Relaxed structures: Fm-3m Ca(111) on Pnma SrCaSn(101)

10 cells of Ca(111) on 2 of SrCaSn(101), with [2-31] along [010]; the film is strained by +2.1% and −3.7% in the plane and +0.2% along its normal. The learned potential PET-MAD placed the film on the substrate, for up to three pairs of terminations. DFT then relaxed up to 6 Å on each side of the interface, with the rest of the substrate held and the rest of the film rigid, and the same atoms of each slab alone.

The interface (Ca72Sn32Sr32), relaxed in r2SCAN+rVV10:
136
Lattice="-10.2823 0 0 -5.1412 -12.7726 0 0 0 50.4" pbc="T T F"
Sr -6.418 -1.707 7.467
Sr -1.277 -1.707 7.467
Sn -14.138 -12.086 7.74
Sn -8.996 -12.086 7.74
Sr -9 -8.81 7.944
Sr -3.859 -8.81 7.944
Ca -11.57 -5.647 8.274
Ca -6.429 -5.647 8.274
Sn -9 -3.994 8.847
Sn -3.859 -3.994 8.847
Ca -11.567 -11.267 9.229
Ca -6.426 -11.267 9.229
Sn -11.57 -8.2 10.348
Sn -6.429 -8.2 10.348
Ca -8.993 -1.112 10.261
Ca -3.852 -1.112 10.261
Ca -9 -6.394 11.023
Ca -3.859 -6.394 11.023
Sr -11.568 -3.683 11.566
Sr -6.427 -3.683 11.566
Sr -14.139 -10.409 11.814
Sr -8.998 -10.409 11.814
Sn -6.423 -0.274 11.973
Sn -1.281 -0.274 11.973
Sn -8.997 -4.774 13.82
Sn -3.856 -4.774 13.82
Sr -11.568 -7.467 13.861
Sr -6.426 -7.467 13.861
Sr -8.997 -1.321 14.134
Sr -3.856 -1.321 14.134
Ca -11.568 -11.363 14.617
Ca -6.426 -11.363 14.617
Sn -8.997 -9.576 15.207
Sn -3.856 -9.576 15.207
Ca -11.568 -3.953 15.513
Ca -6.426 -3.953 15.513
Ca -8.997 -6.63 16.504
Ca -3.856 -6.63 16.504
Sn -6.426 -1.007 16.81
Sn -1.285 -1.007 16.81
Ca -14.138 -11.993 17.4
Ca -8.997 -11.993 17.4
Sr -11.568 -9.263 17.883
Sr -6.426 -9.263 17.883
Sn -11.568 -5.809 18.197
Sn -6.426 -5.809 18.197
Sr -8.997 -3.116 18.156
Sr -3.856 -3.116 18.156
Sn -14.138 -10.321 20.151
Sn -8.997 -10.321 20.151
Sr -6.426 -0.242 20.192
Sr -1.285 -0.242 20.192
Sr -8.997 -6.868 20.465
Sr -3.856 -6.868 20.465
Ca -11.568 -4.137 20.948
Ca -6.426 -4.137 20.948
Sn -8.997 -2.35 21.538
Sn -3.856 -2.35 21.538
Ca -11.568 -9.5 21.844
Ca -6.426 -9.5 21.844
Ca -14.138 -12.177 22.835
Ca -8.997 -12.177 22.835
Sn -11.568 -6.554 23.14
Sn -6.426 -6.554 23.14
Ca -8.997 -4.768 23.731
Ca -3.856 -4.768 23.731
Sr -6.426 -2.037 24.214
Sr -1.285 -2.037 24.214
Sn -11.568 -11.356 24.528
Sn -6.426 -11.356 24.528
Sr -8.997 -8.663 24.487
Sr -3.856 -8.663 24.487
Sr -6.442 -5.806 26.498
Sr -11.551 -5.742 26.51
Sn -9.005 -3.116 26.515
Sn -3.848 -3.103 26.471
Sr -14.088 -12.403 26.747
Sr -9.057 -12.39 26.788
Ca -6.442 -9.759 27.308
Ca -11.561 -9.665 27.253
Sn -3.858 -7.885 27.846
Sn -9 -7.91 27.889
Ca -6.402 -2.366 28.103
Ca -1.311 -2.182 28.103
Ca -3.853 -4.956 29.207
Ca -8.987 -4.938 29.301
Sn -11.595 -12.129 29.351
Sn -6.421 -12.057 29.626
Ca -14.088 -10.271 30.058
Ca -9.094 -10.396 30.281
Sr -6.455 -7.565 30.252
Sr -11.515 -7.433 30.328
Sr -8.885 -1.389 30.444
Sr -3.953 -1.398 30.578
Sn -11.618 -3.89 30.786
Sn -6.376 -4.128 30.928
Ca -12.467 -11.463 33.035
Ca -6.143 -10.439 33.051
Ca -3.594 -4.108 33.175
Ca -0.802 -1.464 33.221
Ca -10.092 -5.032 33.304
Ca -3.199 -7.929 33.537
Ca -6.637 -6.272 33.602
Ca -7.013 -2.487 33.609
Ca -9.592 -8.778 33.68
Ca -9.175 -12.593 33.955
Ca -14.878 -12.129 36.32
Ca -12.318 -5.777 36.544
Ca -11.79 -9.629 36.649
Ca -9.245 -3.176 36.614
Ca -2.551 -1.954 36.613
Ca -5.166 -8.298 36.651
Ca -5.595 -4.43 36.7
Ca -8.105 -10.746 36.776
Ca -8.724 -6.899 36.76
Ca -6.174 -0.588 36.798
Ca -6.725 -12.687 39.845
Ca -10.323 -11.409 39.845
Ca -13.922 -10.132 39.845
Ca -7.239 -8.855 39.845
Ca -10.838 -7.577 39.845
Ca -4.154 -6.3 39.845
Ca -7.753 -5.023 39.845
Ca -11.352 -3.746 39.845
Ca -4.668 -2.469 39.845
Ca -8.267 -1.191 39.845
Ca -12.441 -12.015 42.974
Ca -5.758 -10.737 42.974
Ca -9.357 -9.46 42.974
Ca -12.956 -8.183 42.974
Ca -6.272 -6.906 42.974
Ca -9.871 -5.628 42.974
Ca -3.187 -4.351 42.974
Ca -6.786 -3.074 42.974
Ca -10.385 -1.796 42.974
Ca -3.701 -0.519 42.974

The strained slab of Fm-3m Ca(111) alone (Ca40), relaxed in r2SCAN+rVV10:
40
Lattice="-10.2823 0 0 -5.1412 -12.7726 0 0 0 23.04" pbc="T T F"
Ca -12.771 -11.498 6.795
Ca -6.086 -10.223 6.792
Ca -9.686 -8.947 6.791
Ca -13.285 -7.666 6.795
Ca -6.603 -6.39 6.796
Ca -10.197 -5.117 6.794
Ca -3.515 -3.834 6.799
Ca -7.116 -2.555 6.799
Ca -10.715 -1.284 6.797
Ca -4.029 -0.004 6.807
Ca -14.881 -12.111 9.925
Ca -8.195 -10.832 9.924
Ca -11.792 -9.556 9.924
Ca -5.107 -8.281 9.927
Ca -8.712 -7.002 9.925
Ca -12.31 -5.725 9.926
Ca -5.628 -4.446 9.925
Ca -9.225 -3.171 9.925
Ca -2.539 -1.892 9.93
Ca -6.136 -0.613 9.927
Ca -6.724 -12.694 13.119
Ca -10.323 -11.416 13.119
Ca -13.922 -10.139 13.119
Ca -7.238 -8.862 13.119
Ca -10.837 -7.585 13.119
Ca -4.154 -6.307 13.119
Ca -7.752 -5.03 13.119
Ca -11.351 -3.753 13.119
Ca -4.668 -2.476 13.119
Ca -8.267 -1.198 13.119
Ca -12.441 -12.022 16.249
Ca -5.757 -10.745 16.249
Ca -9.356 -9.467 16.249
Ca -12.955 -8.19 16.249
Ca -6.271 -6.913 16.249
Ca -9.87 -5.635 16.249
Ca -3.187 -4.358 16.249
Ca -6.786 -3.081 16.249
Ca -10.384 -1.804 16.249
Ca -3.701 -0.526 16.249
